Relaxed structures from a DFT study of interstitial H near the interface of amorphous HfO2 on monolayer MoS2

They can include metastable forms and reference structures, such as a clean host or a free molecule. Learned potentials proposed many of the starting structures, and made any amorphous part.

A periodic cell (H9Hf46Mo16O96S32, charge -1), relaxed in r2SCAN+rVV10:
199
Lattice="12.6898 0 0 0 10.9897 0 0 0 19.6023" pbc="T T T"
S 12.629 9.716 1.366
S 1.418 1.505 1.524
S 4.616 1.525 1.507
S 7.782 1.497 1.474
S 10.978 1.523 1.502
S 6.212 4.242 1.509
S 9.404 4.207 1.481
S 12.572 4.237 1.492
S 3.072 4.269 1.508
S 1.474 6.988 1.481
S 4.613 7.029 1.533
S 7.789 6.99 1.476
S 10.969 6.979 1.462
S 3.068 9.761 1.482
S 6.216 9.776 1.506
S 9.399 9.767 1.459
Mo 12.486 0.441 3.023
Mo 3.042 0.586 3.044
Mo 9.377 0.6 3.031
Mo 7.817 3.334 3.043
Mo 9.361 6.028 3.019
Mo 12.571 6.076 3.026
Mo 1.463 8.826 3.017
Mo 7.789 8.829 3.018
Mo 11.068 8.867 2.976
Mo 6.203 0.59 3.061
Mo 4.628 3.347 3.076
Mo 1.492 3.396 3.066
Mo 10.974 3.352 3.071
Mo 3.047 6.078 3.072
Mo 6.215 6.085 3.051
Mo 4.651 8.858 3.066
S 1.38 1.477 4.515
S 10.954 7.017 4.523
S 9.417 9.704 4.521
S 4.615 1.506 4.619
S 7.8 1.505 4.607
S 10.933 1.493 4.629
S 9.386 4.248 4.623
S 6.236 4.258 4.61
S 12.565 4.275 4.61
S 1.454 7.007 4.593
S 4.644 7.014 4.618
S 7.814 7.007 4.576
S 12.599 9.666 4.622
S 3.036 9.751 4.599
S 6.246 9.753 4.622
S 3.075 4.274 4.661
H 2.118 1.915 6.31
H 8.966 10.108 6.623
H 11.455 7.433 6.68
H 8.944 3.387 7.124
O 2.437 2.079 7.226
H 6.249 5.416 7.35
O 12.163 7.503 7.343
O 9.107 10.736 7.346
O 11.866 10.674 7.287
O 12.031 2.553 7.434
Hf 10.654 1.19 7.467
O 6.645 6.279 7.551
O 3.576 6.589 7.622
O 1.511 4.707 7.652
O 5.265 3.83 7.785
O 8.893 2.812 7.91
O 4.245 9.775 7.875
O 1.868 9.767 8.003
Hf 3.535 4.7 8.23
O 5.095 1.061 8.283
Hf 3.069 0.462 8.394
O 10.997 4.952 8.376
Hf 12.605 9.278 8.393
Hf 0.912 2.885 8.529
O 7.512 8.941 8.487
Hf 6.547 2.571 8.646
Hf 0.045 5.842 8.551
Hf 3.208 8.175 8.656
Hf 5.943 10.179 8.858
O 1.255 7.49 9.088
O 7.441 0.647 9.233
O 1.052 1.066 9.308
Hf 7.152 7.004 9.252
O 10.39 0.725 9.395
O 9.066 6.391 9.418
O 10.671 8.826 9.404
Hf 9.065 10.036 9.377
O 2.922 3.126 9.547
O 7.419 4.372 9.555
Hf 9.558 4.364 9.613
O 5.241 8.031 9.579
O 0.567 4.265 9.979
O 3.63 5.506 10.128
O 3.145 0.123 10.349
O 12.135 6.528 10.44
O 0.392 9.677 10.359
O 5.907 2.504 10.516
O 11.1 3.17 10.588
O 3.015 8.24 10.788
O 8.401 8.509 10.843
O 5.754 10.532 10.793
Hf 10.16 7.328 10.935
O 8.523 2.626 10.992
O 6.46 6.188 11.092
Hf 1.119 0.461 11.219
Hf 0.822 7.909 11.188
Hf 10.271 1.534 11.296
Hf 4.569 6.896 11.308
O 8.834 10.902 11.295
Hf 7.069 1.036 11.423
Hf 2.863 3.966 11.428
O 10.197 5.314 11.387
Hf 6.793 4.13 11.553
Hf 12.132 4.676 11.689
Hf 4.012 10.118 11.887
O 1.462 5.421 11.982
O 1.743 2.261 12.079
O 11.588 8.235 12.128
O 12.001 0.719 12.184
O 4.816 4.253 12.24
O 5.221 8.541 12.477
O 2.032 10.191 12.494
Hf 8.207 9.259 12.757
O 6.807 2.407 13.029
O 8.156 4.64 13.023
O 9.233 7.36 12.984
O 4.495 0.559 13.074
O 3.704 6.531 13.147
O 1.447 7.851 13.05
O 7.102 10.856 13.181
O 9.763 1.663 13.279
O 12.264 3.536 13.371
O 9.903 9.798 13.513
O 12.133 6.106 13.631
O 2.742 3.986 13.662
Hf 1.753 6.045 14.004
Hf 11.128 0.328 14.138
Hf 1.282 2.559 14.144
Hf 11.005 7.914 14.066
O 5.982 5.916 14.165
Hf 8.494 2.982 14.285
Hf 4.998 7.715 14.342
Hf 4.599 4.435 14.442
Hf 8.018 6.25 14.388
O 7.151 8.28 14.393
Hf 1.557 9.414 14.4
Hf 5.868 0.844 14.468
O 12.207 9.56 14.54
O 1.663 0.504 14.656
O 3.519 9.061 14.827
O 4.744 2.463 15.113
O 9.959 6.136 15.129
Hf 11.524 4.746 15.183
O 12.4 1.726 15.337
O 0.898 4.531 15.318
O 1.314 7.499 15.391
O 7.489 1.752 15.541
O 10.148 3.236 15.453
O 7.766 4.493 15.495
O 3.396 5.791 15.468
O 5.668 10.251 15.666
O 10.14 0.499 15.803
O 9.886 8.672 15.865
O 2.216 2.56 16.094
O 11.948 6.515 16.413
O 5.206 7.752 16.359
O 7.815 6.885 16.46
O 5.25 4.471 16.562
Hf 7.05 8.842 16.616
O 1.6 9.641 16.639
Hf 1.237 0.685 16.713
Hf 3.865 9.48 16.849
Hf 11.184 2.051 17.04
Hf 4.192 2.428 17.082
Hf 10.13 7.082 17.112
O 8.039 10.492 17.128
O 11.793 4.052 17.153
O 3.304 0.495 17.271
Hf 1.184 3.951 17.295
Hf 7.171 5.028 17.328
Hf 0.781 7.699 17.266
O 12.033 0.085 17.385
Hf 3.768 5.958 17.448
Hf 10.214 10.153 17.366
Hf 7.705 1.506 17.525
O 1.586 5.891 17.836
O 3.021 7.88 17.782
O 5.755 1.546 17.889
O 11.553 8.442 17.915
O 0.499 2.175 17.993
O 3.208 3.966 18.021
O 7.817 3.393 18.109
O 5.61 9.366 18.139
O 9.713 1.216 18.178
O 9.124 5.625 18.205
O 8.884 8.477 18.23
O 5.633 6.013 18.487
H 9.49 4.9 18.728
H 5.809 10.162 18.651
H 5.76 6.643 19.21
H 8.752 8.32 19.174

A periodic cell (H9Hf46Mo16O96S32, charge -1), relaxed in r2SCAN+rVV10:
199
Lattice="12.6898 0 0 0 10.9897 0 0 0 19.6023" pbc="T T T"
S 12.678 9.725 1.396
S 1.482 1.476 1.536
S 4.647 1.484 1.543
S 7.811 1.453 1.502
S 11.012 1.469 1.532
S 6.234 4.194 1.528
S 9.44 4.159 1.493
S 12.601 4.199 1.528
S 7.807 6.945 1.502
S 1.49 6.956 1.513
S 10.972 6.959 1.507
S 3.097 9.735 1.514
S 6.236 9.733 1.522
S 9.419 9.707 1.497
S 3.081 4.223 1.558
S 4.626 6.993 1.562
Mo 1.493 8.806 3.045
Mo 11.129 8.878 3.003
Mo 6.235 0.538 3.088
Mo 9.403 0.542 3.055
Mo 12.581 0.473 3.055
Mo 3.066 0.558 3.088
Mo 1.502 3.317 3.108
Mo 4.657 3.307 3.106
Mo 7.855 3.294 3.065
Mo 11.002 3.296 3.097
Mo 3.059 6.046 3.101
Mo 6.234 6.038 3.069
Mo 9.359 5.961 3.052
Mo 12.586 6.044 3.056
Mo 4.678 8.831 3.094
Mo 7.782 8.777 3.051
S 10.959 7 4.537
S 9.438 9.647 4.538
S 1.44 1.441 4.61
S 10.973 1.436 4.646
S 4.655 1.467 4.647
S 7.832 1.462 4.629
S 6.267 4.217 4.631
S 12.584 4.24 4.639
S 1.468 6.976 4.619
S 4.669 6.975 4.633
S 7.821 6.955 4.612
S 3.064 9.715 4.635
S 12.653 9.677 4.645
S 3.091 4.232 4.681
S 9.417 4.19 4.661
S 6.264 9.714 4.662
H 9.035 10.145 6.588
H 11.508 7.337 6.676
H 8.946 3.322 7.117
O 2.587 1.969 7.221
H 4.597 2.723 7.232
H 5.551 6.61 7.235
O 11.935 10.644 7.319
O 9.171 10.736 7.346
O 12.126 2.559 7.441
O 12.196 7.422 7.36
Hf 10.766 1.177 7.488
O 5.15 3.47 7.548
O 3.5 6.74 7.478
O 1.669 4.781 7.67
O 4.27 9.687 7.845
O 8.918 2.785 7.931
O 5.987 6.029 7.879
O 1.867 9.685 8.015
Hf 3.68 4.889 8.181
Hf 3.069 0.388 8.299
O 5.158 0.98 8.259
Hf 1.172 2.832 8.32
O 11.016 4.92 8.412
O 7.493 8.872 8.443
Hf 12.613 9.205 8.412
Hf 0.088 5.772 8.574
Hf 6.647 2.438 8.681
Hf 3.192 8.165 8.733
Hf 5.927 10.109 8.874
O 1.252 7.442 9.139
O 7.469 0.609 9.215
O 1.136 1.104 9.299
Hf 7.077 6.963 9.297
Hf 9.064 10.005 9.344
O 10.421 0.679 9.399
O 8.994 6.352 9.369
O 10.654 8.779 9.384
O 3.085 3.298 9.486
O 7.332 4.352 9.501
Hf 9.534 4.338 9.592
O 5.239 8.079 9.651
O 0.701 4.193 10.01
O 3.586 5.719 10.018
O 3.173 0.07 10.298
O 12.099 6.486 10.419
O 0.401 9.655 10.364
O 5.902 2.464 10.499
O 11.09 3.171 10.571
O 8.366 8.487 10.809
O 5.796 10.535 10.812
O 8.509 2.614 10.91
Hf 10.126 7.304 10.909
O 3.006 8.235 10.893
O 6.481 6.216 11.114
Hf 1.136 0.462 11.188
Hf 0.801 7.856 11.217
Hf 10.279 1.522 11.266
Hf 2.702 4.038 11.303
O 8.829 10.881 11.274
O 10.158 5.296 11.364
Hf 4.55 6.851 11.411
Hf 7.076 1.027 11.452
Hf 6.73 4.132 11.524
Hf 12.111 4.662 11.636
Hf 4.007 10.099 11.848
O 1.42 5.577 11.943
O 1.745 2.294 12.036
O 4.741 4.454 12.11
O 11.546 8.213 12.094
O 12.005 0.736 12.164
O 5.253 8.546 12.476
O 2.053 10.253 12.512
Hf 8.189 9.267 12.737
O 6.762 2.445 12.994
O 8.096 4.66 12.993
O 9.204 7.37 12.963
O 4.512 0.538 13.055
O 1.393 7.914 13.082
O 9.731 1.682 13.238
O 7.135 10.894 13.217
O 12.269 3.575 13.336
O 3.674 6.608 13.258
O 9.889 9.81 13.487
O 2.696 4.057 13.597
O 12.116 6.144 13.652
Hf 1.702 6.091 14.019
Hf 11.109 0.356 14.117
Hf 1.279 2.597 14.119
Hf 10.979 7.943 14.051
O 5.946 5.976 14.169
Hf 8.468 3.01 14.259
Hf 4.536 4.515 14.429
Hf 7.993 6.271 14.377
Hf 5.021 7.82 14.373
O 7.165 8.31 14.408
Hf 1.542 9.465 14.407
Hf 5.832 0.86 14.466
O 12.185 9.595 14.519
O 1.659 0.549 14.656
O 3.49 9.088 14.855
O 4.716 2.517 15.063
O 9.937 6.174 15.121
Hf 11.497 4.779 15.18
O 12.383 1.761 15.306
O 0.864 4.554 15.307
O 10.126 3.263 15.415
O 1.289 7.536 15.414
O 7.469 1.784 15.512
O 7.75 4.521 15.477
O 3.302 5.74 15.523
O 5.649 10.226 15.628
O 10.121 0.528 15.779
O 9.88 8.701 15.857
O 2.207 2.609 16.073
O 11.924 6.527 16.442
O 5.183 7.763 16.394
O 5.228 4.502 16.542
O 7.799 6.908 16.461
Hf 7.038 8.864 16.641
Hf 1.229 0.726 16.704
O 1.577 9.681 16.652
Hf 3.833 9.507 16.87
Hf 11.17 2.076 17.017
Hf 4.178 2.482 17.047
O 11.768 4.069 17.14
Hf 10.107 7.112 17.113
O 8.024 10.524 17.107
O 3.293 0.536 17.25
Hf 1.167 3.989 17.285
Hf 7.154 5.053 17.319
Hf 0.757 7.728 17.284
Hf 10.202 10.184 17.349
O 12.018 0.12 17.362
Hf 7.694 1.539 17.493
Hf 3.743 5.982 17.47
O 5.74 1.569 17.831
O 2.99 7.908 17.799
O 1.558 5.917 17.861
O 11.525 8.48 17.917
O 0.489 2.208 17.978
O 3.19 3.988 18.03
O 7.798 3.417 18.096
O 5.588 9.436 18.138
O 9.699 1.246 18.157
O 9.106 5.647 18.201
O 8.852 8.512 18.224
O 5.62 6.001 18.498
H 5.778 10.251 18.625
H 9.474 4.93 18.735
H 8.739 8.387 19.175
H 5.74 6.551 19.285

A periodic cell (H9Hf46Mo16O96S32, charge -1), relaxed in r2SCAN+rVV10:
199
Lattice="12.6898 0 0 0 10.9897 0 0 0 19.6023" pbc="T T T"
S 7.887 1.486 1.392
S 11.058 6.944 1.437
S 9.478 9.732 1.431
S 12.678 9.731 1.447
S 1.562 1.48 1.535
S 4.661 1.502 1.544
S 11.075 1.492 1.469
S 6.239 4.203 1.525
S 9.467 4.201 1.472
S 12.659 4.215 1.49
S 7.84 6.935 1.463
S 1.55 6.978 1.501
S 6.278 9.687 1.459
S 3.139 9.758 1.53
S 3.126 4.216 1.577
S 4.672 6.991 1.555
Mo 6.331 0.555 2.911
Mo 9.453 0.573 2.979
Mo 12.622 0.552 3.038
Mo 7.872 3.281 3.01
Mo 11.05 3.313 3.042
Mo 9.454 6.048 3.001
Mo 12.635 6.055 3.033
Mo 1.537 8.812 3.046
Mo 7.874 8.788 2.989
Mo 11.071 8.796 2.969
Mo 3.116 0.592 3.143
Mo 1.513 3.313 3.096
Mo 6.277 6.049 3.066
Mo 3.106 6.07 3.098
Mo 4.717 8.821 3.078
Mo 4.678 3.286 3.155
S 11.021 6.98 4.536
S 9.473 9.702 4.493
S 1.454 1.466 4.625
S 7.839 1.456 4.55
S 10.989 1.462 4.587
S 6.33 4.223 4.626
S 9.442 4.222 4.574
S 12.603 4.247 4.617
S 1.504 6.988 4.622
S 4.718 6.988 4.639
S 7.887 6.983 4.575
S 3.111 9.702 4.642
S 12.622 9.696 4.562
S 6.322 9.775 4.57
S 3.091 4.255 4.675
S 4.53 1.581 4.917
H 3.59 2.101 5.803
H 8.932 10.083 6.646
H 11.3 7.422 6.848
H 8.928 3.372 7.134
O 2.43 2.023 7.287
O 11.834 10.636 7.271
O 9.079 10.736 7.34
O 11.989 2.549 7.381
H 6.229 5.409 7.365
O 12.111 7.49 7.37
Hf 10.647 1.164 7.504
O 6.641 6.271 7.537
O 1.515 4.723 7.629
O 3.575 6.579 7.627
O 5.244 3.824 7.775
O 4.228 9.757 7.845
O 8.869 2.789 7.911
O 1.834 9.74 7.986
O 5.084 1.052 8.273
Hf 3.518 4.689 8.262
Hf 3.019 0.469 8.356
Hf 0.957 2.825 8.388
O 10.95 4.956 8.353
Hf 12.586 9.263 8.412
O 7.492 8.934 8.48
Hf 6.516 2.555 8.645
Hf 0.029 5.794 8.567
Hf 3.186 8.172 8.643
Hf 5.909 10.172 8.845
O 1.233 7.469 9.082
O 7.423 0.638 9.237
O 0.969 1.066 9.317
Hf 7.128 6.996 9.25
O 10.379 0.699 9.412
O 9.041 6.393 9.422
O 10.638 8.817 9.413
Hf 9.029 10.025 9.388
O 2.908 3.17 9.604
O 7.396 4.372 9.552
Hf 9.534 4.362 9.604
O 5.227 8.037 9.575
O 0.521 4.231 9.926
O 3.626 5.529 10.151
O 3.098 0.151 10.348
O 12.114 6.514 10.446
O 0.374 9.666 10.372
O 5.879 2.503 10.515
O 11.052 3.159 10.584
O 2.994 8.26 10.777
O 8.371 8.505 10.847
O 5.719 10.533 10.78
Hf 10.139 7.32 10.939
O 8.487 2.617 10.999
O 6.436 6.187 11.096
Hf 1.094 0.482 11.213
Hf 0.807 7.894 11.185
Hf 10.239 1.528 11.306
Hf 4.553 6.928 11.306
O 8.805 10.896 11.302
Hf 7.034 1.029 11.421
Hf 2.86 3.978 11.447
O 10.18 5.305 11.382
Hf 6.774 4.126 11.552
Hf 12.121 4.648 11.646
Hf 3.971 10.144 11.872
O 1.434 5.42 11.971
O 1.717 2.272 12.1
O 11.569 8.228 12.131
O 11.972 0.724 12.197
O 4.81 4.23 12.272
O 5.184 8.564 12.489
O 2.007 10.208 12.505
Hf 8.188 9.262 12.759
O 6.791 2.402 13.035
O 8.132 4.644 13.027
O 9.213 7.361 12.987
O 1.438 7.859 13.047
O 4.477 0.583 13.06
O 3.687 6.526 13.142
O 7.074 10.852 13.181
O 9.74 1.663 13.291
O 12.243 3.553 13.374
O 9.884 9.802 13.517
O 2.716 4.001 13.685
O 12.128 6.124 13.655
Hf 1.724 6.048 13.999
Hf 11.109 0.328 14.142
Hf 1.259 2.568 14.148
Hf 10.99 7.914 14.064
O 5.96 5.926 14.181
Hf 8.473 2.985 14.285
Hf 4.968 7.721 14.341
Hf 4.579 4.441 14.446
Hf 7.994 6.255 14.388
O 7.129 8.286 14.395
Hf 1.538 9.424 14.397
Hf 5.842 0.856 14.459
O 12.187 9.561 14.55
O 1.645 0.512 14.67
O 3.495 9.069 14.838
O 4.722 2.471 15.127
O 9.937 6.143 15.132
Hf 11.505 4.754 15.179
O 12.38 1.732 15.345
O 0.876 4.539 15.33
O 1.298 7.506 15.391
O 7.466 1.76 15.545
O 10.127 3.243 15.457
O 7.747 4.499 15.5
O 3.38 5.808 15.472
O 5.649 10.264 15.663
O 10.119 0.507 15.812
O 9.86 8.686 15.874
O 2.197 2.568 16.109
O 11.926 6.526 16.418
O 5.187 7.766 16.364
O 7.791 6.894 16.463
O 5.229 4.475 16.579
Hf 7.028 8.857 16.602
O 1.579 9.649 16.648
Hf 1.218 0.693 16.719
Hf 3.841 9.487 16.851
Hf 11.164 2.06 17.04
Hf 4.172 2.437 17.095
Hf 10.106 7.09 17.108
O 8.017 10.503 17.149
O 11.769 4.061 17.161
O 3.285 0.503 17.286
Hf 1.161 3.959 17.303
Hf 7.148 5.038 17.326
Hf 0.76 7.707 17.259
O 12.013 0.092 17.398
Hf 3.745 5.967 17.447
Hf 10.194 10.161 17.371
Hf 7.688 1.52 17.524
O 1.562 5.902 17.846
O 3.004 7.888 17.795
O 5.74 1.555 17.907
O 11.532 8.448 17.93
O 0.478 2.183 18.009
O 3.186 3.979 18.036
O 7.8 3.407 18.117
O 5.588 9.399 18.133
O 9.697 1.23 18.19
O 9.109 5.635 18.211
O 8.858 8.479 18.235
O 5.614 6.034 18.493
H 5.785 10.232 18.584
H 9.48 4.879 18.683
H 5.752 6.731 19.148
H 8.709 8.297 19.17

A periodic cell (H9Hf46Mo16O96S32, charge -1), relaxed in r2SCAN+rVV10:
199
Lattice="12.6898 0 0 0 10.9897 0 0 0 19.6023" pbc="T T T"
S 1.342 1.456 1.532
S 4.504 1.462 1.518
S 7.671 1.457 1.506
S 10.875 1.464 1.542
S 6.088 4.197 1.517
S 9.286 4.18 1.521
S 12.46 4.182 1.526
S 1.35 6.939 1.499
S 7.671 6.946 1.492
S 10.867 6.928 1.476
S 4.492 6.966 1.542
S 2.944 9.708 1.493
S 6.085 9.717 1.538
S 9.277 9.729 1.499
S 12.467 9.716 1.478
S 2.918 4.195 1.552
Mo 9.267 6.033 3.042
Mo 1.358 8.777 3.034
Mo 7.683 8.779 3.046
Mo 10.878 8.773 3.015
Mo 2.929 0.533 3.075
Mo 9.263 0.548 3.066
Mo 12.456 0.525 3.086
Mo 6.088 0.551 3.085
Mo 1.345 3.277 3.108
Mo 4.513 3.284 3.084
Mo 7.682 3.288 3.065
Mo 10.869 3.293 3.097
Mo 2.925 6.035 3.088
Mo 6.097 6.037 3.068
Mo 12.453 6.03 3.059
Mo 4.504 8.794 3.084
S 10.84 1.441 4.64
S 7.676 1.466 4.635
S 6.105 4.209 4.63
S 9.263 4.22 4.628
S 12.45 4.221 4.648
S 1.343 6.961 4.627
S 4.517 6.956 4.64
S 7.691 6.958 4.607
S 10.847 6.952 4.579
S 2.917 9.711 4.647
S 6.111 9.696 4.641
S 9.288 9.665 4.562
S 12.46 9.655 4.586
S 1.352 1.422 4.656
S 4.489 1.444 4.656
S 2.941 4.209 4.662
H 3.197 0.199 6.207
H 9.001 10.095 6.683
H 11.226 7.481 6.963
H 8.991 3.403 7.158
O 11.862 10.654 7.237
O 12.047 2.557 7.335
O 2.619 2.379 7.356
H 6.242 5.423 7.428
O 12.105 7.535 7.358
O 9.117 10.774 7.357
Hf 10.699 1.187 7.534
O 6.707 6.272 7.534
O 1.494 4.803 7.628
O 3.611 6.522 7.678
O 5.319 3.847 7.802
O 4.324 9.706 7.848
O 8.915 2.793 7.912
O 1.889 9.72 7.928
Hf 3.104 0.546 8.103
O 5.174 1.062 8.213
Hf 3.527 4.591 8.256
O 10.961 4.977 8.328
Hf 0.984 2.891 8.401
Hf 12.669 9.306 8.384
O 7.549 8.942 8.486
Hf 0.039 5.845 8.564
Hf 3.233 8.172 8.624
Hf 6.589 2.567 8.65
Hf 5.961 10.182 8.84
O 1.254 7.505 9.073
O 1.045 1.062 9.187
O 7.491 0.658 9.253
Hf 7.178 6.998 9.259
O 10.458 0.699 9.433
O 9.096 6.42 9.438
O 10.682 8.826 9.419
Hf 9.085 10.035 9.405
O 7.46 4.395 9.557
Hf 9.587 4.384 9.618
O 5.294 8.027 9.595
O 2.889 3.199 9.696
O 0.506 4.275 9.899
O 3.154 0.093 10.233
O 3.728 5.49 10.174
O 0.412 9.711 10.348
O 5.938 2.517 10.516
O 12.166 6.545 10.473
O 11.102 3.175 10.586
O 3.038 8.25 10.757
O 5.792 10.543 10.777
Hf 10.195 7.342 10.947
O 8.424 8.524 10.864
O 8.549 2.634 11.008
Hf 1.209 0.515 11.111
O 6.5 6.191 11.121
Hf 0.854 7.949 11.17
Hf 10.316 1.539 11.317
Hf 4.61 6.934 11.286
O 8.876 10.912 11.317
Hf 7.099 1.038 11.415
O 10.234 5.323 11.39
Hf 2.969 3.999 11.504
Hf 6.847 4.133 11.559
Hf 12.178 4.668 11.649
Hf 4.012 10.161 11.799
O 1.496 5.392 11.985
O 1.788 2.272 12.103
O 11.627 8.266 12.142
O 12.06 0.745 12.18
O 4.91 4.211 12.333
O 5.206 8.581 12.486
O 2.05 10.23 12.461
Hf 8.258 9.283 12.768
O 4.521 0.589 13.027
O 6.863 2.401 13.039
O 8.193 4.655 13.044
O 9.277 7.378 13.002
O 1.509 7.864 13.027
O 3.754 6.507 13.144
O 7.127 10.857 13.178
O 9.813 1.678 13.299
O 12.296 3.558 13.378
O 9.954 9.821 13.53
O 12.184 6.136 13.65
O 2.785 3.998 13.717
Hf 1.786 6.057 13.994
Hf 11.195 0.342 14.121
Hf 1.321 2.567 14.132
Hf 11.06 7.929 14.066
O 6.024 5.947 14.22
Hf 8.534 2.99 14.286
Hf 5.02 7.736 14.325
Hf 5.877 0.867 14.426
Hf 8.057 6.269 14.396
O 7.186 8.305 14.395
Hf 1.607 9.441 14.365
Hf 4.647 4.456 14.466
O 12.26 9.574 14.558
O 1.719 0.518 14.666
O 3.548 9.075 14.845
O 4.789 2.483 15.14
O 9.996 6.148 15.142
Hf 11.566 4.76 15.172
O 12.451 1.734 15.347
O 0.935 4.551 15.326
O 1.356 7.522 15.375
O 7.517 1.766 15.537
O 10.187 3.248 15.467
O 7.813 4.508 15.516
O 3.435 5.82 15.488
O 5.702 10.29 15.662
O 10.196 0.513 15.803
O 9.925 8.693 15.877
O 2.262 2.573 16.11
O 11.99 6.534 16.412
O 5.246 7.791 16.36
O 7.854 6.917 16.477
O 5.29 4.486 16.61
Hf 7.08 8.88 16.579
O 1.643 9.658 16.647
Hf 1.279 0.699 16.715
Hf 3.896 9.495 16.847
Hf 11.225 2.07 17.034
Hf 4.23 2.436 17.1
Hf 10.173 7.096 17.109
O 11.832 4.07 17.16
Hf 0.826 7.717 17.244
O 8.078 10.511 17.16
O 3.341 0.511 17.301
Hf 1.225 3.967 17.29
Hf 7.204 5.054 17.33
O 12.074 0.106 17.415
Hf 10.261 10.17 17.35
Hf 7.742 1.535 17.503
Hf 3.803 5.974 17.454
O 1.626 5.908 17.848
O 3.066 7.898 17.805
O 5.799 1.551 17.924
O 11.611 8.452 17.928
O 0.543 2.196 18.01
O 7.828 3.419 18.143
O 3.248 3.98 18.05
O 5.655 9.418 18.139
O 9.744 1.258 18.186
O 9.173 5.642 18.226
O 8.959 8.493 18.253
O 5.676 6.089 18.509
H 5.848 10.279 18.54
H 9.549 4.858 18.643
H 5.837 6.891 19.022
H 8.831 8.321 19.191
